Relaxed structures: Ima2 Sr2In2O5(100) on P-4m2 AlInP2(100) [zincblende (110)]

2 cells of Sr2In2O5(100) on 3 of AlInP2(100), with [001] along [001]; the film is strained by −1.0% and −2.3% in the plane and +1.8% along its normal. The learned potential PET-MAD placed the film on the substrate, for up to three pairs of terminations. DFT then relaxed up to 6 Å on each side of the interface, with the rest of the substrate held and the rest of the film rigid, and the same atoms of each slab alone.

The interface (15 Al, 39 In, 60 O, 30 P and 24 Sr atoms), relaxed in r2SCAN+rVV10:
168
Lattice="0 5.688 0 -11.9988 0 0 0 0 57.6" pbc="T T F"
P -10.004 3.938 6.895
P -6.004 3.938 6.895
P -2.005 3.938 6.895
In -8.005 5.266 7.478
In -4.005 5.266 7.478
In -0.006 5.266 7.478
P -8 1.528 9.033
P -4 1.528 9.033
P 0 1.528 9.033
Al -9.998 2.82 8.984
Al -5.999 2.82 8.984
Al -1.999 2.82 8.984
P -9.998 4.105 11.026
P -5.998 4.105 11.026
P -1.999 4.105 11.026
In -11.997 5.67 11.073
In -7.997 5.67 11.073
In -3.997 5.67 11.073
P -7.999 1.55 13.041
P -4 1.55 13.041
P 0 1.55 13.041
Al -9.999 2.844 13.041
Al -5.999 2.844 13.041
Al -2 2.844 13.041
In -7.999 0 15.041
In -4 0 15.041
In 0 0 15.041
P -9.999 4.138 15.041
P -5.999 4.138 15.041
P -2 4.138 15.041
P -7.999 1.55 17.041
P -4 1.55 17.041
P 0 1.55 17.041
Al -9.999 2.844 17.041
Al -5.999 2.844 17.041
Al -2 2.844 17.041
In -7.999 0 19.041
In -4 0 19.041
In 0 0 19.041
P -9.999 4.138 19.041
P -5.999 4.138 19.041
P -2 4.138 19.041
P -8.027 1.566 21.024
Al -6.001 2.794 20.969
P -11.992 1.549 21.054
P -3.979 1.527 21.083
Al -1.993 2.841 21.061
Al -9.998 2.911 21.096
P -6.056 4.228 22.816
In -8.165 0.018 23.014
In -11.865 5.588 22.976
P -1.99 4.072 23.125
In -3.987 5.648 23.091
P -9.972 3.978 23.202
Al -6.079 2.914 24.729
P -11.905 1.443 25.087
Al -2.012 2.682 25.104
P -7.892 1.462 25.179
P -4.15 1.534 25.15
In -6.436 5.159 26.177
Al -9.901 2.441 26.295
In -0.439 5.101 26.361
O -4.549 0.763 26.551
O -1.919 3.622 26.574
O -10.727 3.941 26.724
O -9.424 1.962 27.941
O -7.08 5.204 28.13
O -1.095 0.071 28.221
Sr -3.449 4.976 28.302
Sr -6.771 2.111 28.424
Sr -0.366 2.395 28.372
Sr -9.512 5.171 28.5
O -5.032 3.585 29.822
O -5.02 0.773 29.885
O -11.052 3.766 30.023
O -11.108 0.888 30.136
O -2.017 3.517 30.052
In -6.555 5.046 30.198
In -0.646 5.158 30.244
In -9.582 2.256 30.255
In -3.578 2.177 30.39
O -8.009 3.583 30.434
O -8.095 0.791 30.518
O -2.205 0.723 30.854
Sr -6.519 2.144 31.97
Sr -0.429 2.198 31.961
Sr -9.747 5.044 31.953
Sr -3.776 4.98 32.008
O -10.052 2.439 32.462
O -4.053 2.439 32.462
O -6.15 5.273 32.46
O -0.151 5.273 32.46
In -9.248 1.998 34.27
In -3.248 1.998 34.27
O -7.28 2.757 34.27
O -1.281 2.757 34.27
In -6.956 4.848 34.27
In -0.957 4.848 34.27
O -8.924 5.596 34.27
O -2.925 5.596 34.27
O -10.053 2.442 36.077
O -4.054 2.442 36.077
O -6.147 5.279 36.078
O -0.148 5.279 36.078
Sr -6.465 2.183 36.57
Sr -0.465 2.183 36.57
Sr -9.736 5.01 36.574
Sr -3.737 5.01 36.574
O -8.12 0.794 38.036
O -2.12 0.794 38.036
O -8.061 3.633 38.039
O -2.062 3.633 38.039
In -9.594 2.235 38.302
In -3.594 2.235 38.302
In -6.594 5.08 38.303
In -0.595 5.08 38.303
O -11.065 0.792 38.567
O -5.066 0.792 38.567
O -11.115 3.642 38.567
O -5.116 3.642 38.567
Sr -6.734 2.171 40.032
Sr -0.735 2.171 40.032
Sr -9.463 5.027 40.035
Sr -3.464 5.027 40.035
O -9.15 2.429 40.526
O -3.151 2.429 40.526
O -7.052 5.283 40.528
O -1.053 5.283 40.528
In -9.956 2.004 42.336
In -3.957 2.004 42.336
O -11.924 2.752 42.336
O -5.924 2.752 42.336
In -6.248 4.842 42.336
In -0.249 4.842 42.336
O -10.28 5.601 42.336
O -4.28 5.601 42.336
O -9.147 2.435 44.144
O -3.147 2.435 44.144
O -7.054 5.286 44.143
O -1.054 5.286 44.143
Sr -6.736 2.166 44.64
Sr -0.737 2.166 44.64
Sr -9.464 5.027 44.636
Sr -3.465 5.027 44.636
O -11.125 3.628 45.997
O -5.126 3.628 45.997
O -11.072 0.81 46.09
O -5.072 0.81 46.09
In -6.561 5.076 46.289
In -0.561 5.076 46.289
In -9.566 2.238 46.446
In -3.567 2.238 46.446
O -8.051 0.793 46.637
O -2.051 0.793 46.637
O -8.006 3.645 46.608
O -2.007 3.645 46.608
Sr -6.351 2.217 48
Sr -0.352 2.217 48
Sr -9.639 4.965 48.312
Sr -3.64 4.965 48.312
O -10.036 2.462 48.476
O -4.036 2.462 48.476
O -6.08 5.184 48.651
O -0.08 5.184 48.651
In -6.98 5.087 50.411
In -0.981 5.087 50.411
O -8.864 5.117 50.709
O -2.864 5.117 50.709

The strained slab of Ima2 Sr2In2O5(100) alone (24 In, 60 O and 24 Sr atoms), relaxed in r2SCAN+rVV10:
108
Lattice="0 5.688 0 -11.9988 0 0 0 0 38.4" pbc="T T F"
O -3.441 4.524 6.843
O -11.745 3.241 7.203
In -1.536 3.996 7.327
In -4.403 2.953 7.642
O -5.434 1.319 7.764
O -2.673 2.502 8.749
Sr -10.338 4.56 8.73
O -1.008 5.283 8.878
O -9.368 2.415 8.956
Sr -3.58 0.075 9.058
Sr -0.253 1.865 9.158
Sr -7.039 2.083 9.351
O -5.104 3.813 9.926
O -10.975 0.566 10.824
O -5.098 0.955 10.894
O -11.287 3.478 10.853
In -9.592 2.152 11.032
In -3.557 2.483 10.96
In -6.498 5.003 11.13
In -0.706 5.052 11.063
O -8.025 0.697 11.203
O -2.128 0.954 11.233
O -7.867 3.486 11.395
O -2.216 3.813 11.674
Sr -9.747 4.961 12.644
Sr -0.484 2.192 12.752
Sr -3.675 5.318 12.792
Sr -6.474 2.063 12.854
O -10.051 2.436 13.254
O -4.052 2.436 13.254
O -6.149 5.27 13.251
O -0.15 5.27 13.251
In -9.247 1.996 15.062
In -3.247 1.996 15.062
O -7.279 2.754 15.062
O -1.28 2.754 15.062
In -6.955 4.846 15.062
In -0.956 4.846 15.062
O -8.923 5.593 15.062
O -2.924 5.593 15.062
O -10.052 2.439 16.869
O -4.053 2.439 16.869
O -6.146 5.276 16.869
O -0.147 5.276 16.869
Sr -6.464 2.18 17.362
Sr -0.464 2.18 17.362
Sr -9.735 5.007 17.365
Sr -3.736 5.007 17.365
O -8.119 0.791 18.828
O -2.119 0.791 18.828
O -8.06 3.63 18.831
O -2.061 3.63 18.831
In -9.593 2.232 19.093
In -3.594 2.232 19.093
In -6.593 5.077 19.094
In -0.594 5.077 19.094
O -11.064 0.789 19.359
O -5.065 0.789 19.359
O -11.114 3.639 19.358
O -5.115 3.639 19.358
Sr -6.733 2.169 20.824
Sr -0.734 2.169 20.824
Sr -9.463 5.025 20.826
Sr -3.463 5.025 20.826
O -9.149 2.426 21.317
O -3.15 2.426 21.317
O -7.051 5.28 21.32
O -1.052 5.28 21.32
In -9.955 2.002 23.127
In -3.956 2.002 23.127
O -11.923 2.749 23.128
O -5.923 2.749 23.128
In -6.247 4.84 23.128
In -0.248 4.84 23.128
O -10.279 5.598 23.127
O -4.28 5.598 23.127
O -9.146 2.432 24.935
O -3.147 2.432 24.935
O -7.053 5.283 24.934
O -1.053 5.283 24.934
Sr -6.735 2.163 25.431
Sr -0.736 2.163 25.431
Sr -9.463 5.024 25.428
Sr -3.464 5.024 25.428
O -11.124 3.625 26.789
O -5.125 3.625 26.789
O -11.071 0.807 26.881
O -5.072 0.807 26.881
In -6.56 5.074 27.08
In -0.56 5.074 27.08
In -9.565 2.235 27.237
In -3.566 2.235 27.237
O -8.05 0.79 27.429
O -2.05 0.79 27.429
O -8.005 3.642 27.399
O -2.006 3.642 27.399
Sr -6.35 2.214 28.792
Sr -0.351 2.214 28.792
Sr -9.638 4.962 29.104
Sr -3.639 4.962 29.104
O -10.035 2.46 29.268
O -4.035 2.46 29.268
O -6.079 5.181 29.443
O -0.079 5.181 29.443
In -6.979 5.084 31.203
In -0.98 5.084 31.203
O -8.863 5.114 31.5
O -2.863 5.114 31.5

The interface (15 Al, 39 In, 60 O, 30 P and 24 Sr atoms), relaxed in r2SCAN+rVV10:
168
Lattice="0 5.688 0 -11.9988 0 0 0 0 57.6" pbc="T T F"
P -8.002 1.447 6.855
P -4.002 1.447 6.855
P -0.003 1.447 6.855
Al -10.001 2.474 7.529
Al -6.002 2.474 7.529
Al -2.002 2.474 7.529
In -11.997 0.021 8.979
In -7.998 0.021 8.979
In -3.998 0.021 8.979
P -9.999 4.163 9.147
P -5.999 4.163 9.147
P -2 4.163 9.147
P -7.998 1.526 11.066
P -3.999 1.526 11.066
P 0.001 1.526 11.066
Al -9.998 2.829 11.124
Al -5.998 2.829 11.124
Al -1.999 2.829 11.124
In -7.999 0 13.096
In -4 0 13.096
In 0 0 13.096
P -9.999 4.138 13.096
P -5.999 4.138 13.096
P -2 4.138 13.096
P -7.999 1.55 15.095
P -4 1.55 15.095
P 0 1.55 15.095
Al -9.999 2.844 15.095
Al -5.999 2.844 15.095
Al -2 2.844 15.095
In -7.999 0 17.095
In -4 0 17.095
In 0 0 17.095
P -9.999 4.138 17.095
P -5.999 4.138 17.095
P -2 4.138 17.095
P -7.999 1.55 19.095
P -4 1.55 19.095
P 0 1.55 19.095
Al -9.999 2.844 19.095
Al -5.999 2.844 19.095
Al -2 2.844 19.095
In -7.961 0.002 21.105
P -5.969 4.123 21.085
P -9.986 4.171 21.078
P -2.051 4.156 21.05
In -0.025 5.659 21.058
In -4.019 0.074 21.207
P -0.031 1.635 22.983
Al -2.127 2.841 23.014
Al -9.991 2.853 23.049
P -7.996 1.575 23.101
Al -5.903 2.823 23.083
P -3.988 1.427 23.381
In -11.829 5.599 24.768
P -6 4.345 24.903
P -2.014 4.266 24.906
In -8.21 5.601 25.017
P -10.067 3.868 25.188
In -3.992 0.002 25.955
In -0.546 2.745 26.219
In -6.751 2.6 26.462
O -11.688 0.939 26.593
O -8.095 1.026 26.749
O -5.048 1.52 26.915
O -3.317 5.317 27.96
Sr -9.703 2.304 28.237
O -1.092 2.973 28.156
O -7.394 3.404 28.249
Sr -3.59 2.754 28.49
Sr -0.852 5.512 28.513
Sr -6.484 5.667 28.453
O -10.894 3.936 29.798
O -11.223 1.11 30.033
O -8.241 1.248 30.099
O -5.202 1.344 30.092
O -5.111 4.134 30.058
In -3.643 5.584 30.237
In -0.616 2.742 30.256
In -6.746 2.802 30.253
O -2.243 1.412 30.419
In -9.624 5.43 30.434
O -2.007 4.276 30.618
O -8.095 4.16 31.02
Sr -0.588 0.015 32.049
Sr -9.8 2.676 31.98
Sr -3.829 2.813 31.973
Sr -6.468 5.681 32.04
O -6.23 2.54 32.499
O -0.231 2.54 32.499
O -10.132 5.375 32.501
O -4.133 5.375 32.501
In -9.328 0.127 34.309
In -3.328 0.127 34.309
O -9.004 2.218 34.309
O -3.004 2.218 34.309
In -7.036 2.965 34.309
In -1.037 2.965 34.309
O -7.36 5.056 34.309
O -1.361 5.056 34.309
O -6.227 2.535 36.117
O -0.228 2.535 36.117
O -10.133 5.372 36.116
O -4.134 5.372 36.116
Sr -9.816 2.804 36.613
Sr -3.817 2.804 36.613
Sr -6.544 5.631 36.609
Sr -0.545 5.631 36.609
O -8.2 1.332 38.075
O -2.2 1.332 38.075
O -8.141 4.18 38.079
O -2.142 4.18 38.079
In -6.674 2.733 38.342
In -0.675 2.733 38.342
In -9.674 5.579 38.341
In -3.674 5.579 38.341
O -11.145 1.333 38.606
O -5.146 1.333 38.606
O -11.195 4.171 38.606
O -5.196 4.171 38.606
Sr -9.543 2.786 40.074
Sr -3.544 2.786 40.074
Sr -6.814 5.642 40.072
Sr -0.815 5.642 40.072
O -7.132 2.53 40.567
O -1.133 2.53 40.567
O -9.23 5.384 40.565
O -3.231 5.384 40.565
In -10.036 0.121 42.375
In -4.036 0.121 42.375
O -10.36 2.212 42.375
O -4.36 2.212 42.375
In -6.328 2.971 42.375
In -0.328 2.971 42.375
O -6.004 5.062 42.375
O -0.005 5.062 42.375
O -7.134 2.528 44.182
O -1.134 2.528 44.182
O -9.227 5.379 44.183
O -3.228 5.379 44.183
Sr -9.544 2.787 44.675
Sr -3.545 2.787 44.675
Sr -6.816 5.648 44.679
Sr -0.817 5.648 44.679
O -11.205 4.185 46.036
O -5.206 4.185 46.036
O -11.152 1.315 46.129
O -5.152 1.315 46.129
In -6.641 2.737 46.328
In -0.641 2.737 46.328
In -9.646 5.575 46.485
In -3.646 5.575 46.485
O -8.086 4.169 46.647
O -2.087 4.169 46.647
O -8.131 1.332 46.676
O -2.131 1.332 46.676
Sr -6.431 5.597 48.039
Sr -0.432 5.597 48.039
Sr -9.719 2.848 48.351
Sr -3.72 2.848 48.351
O -10.116 5.351 48.516
O -4.116 5.351 48.516
O -6.159 2.629 48.69
O -0.16 2.629 48.69
In -7.06 2.726 50.451
In -1.061 2.726 50.451
O -8.944 2.697 50.748
O -2.944 2.697 50.748
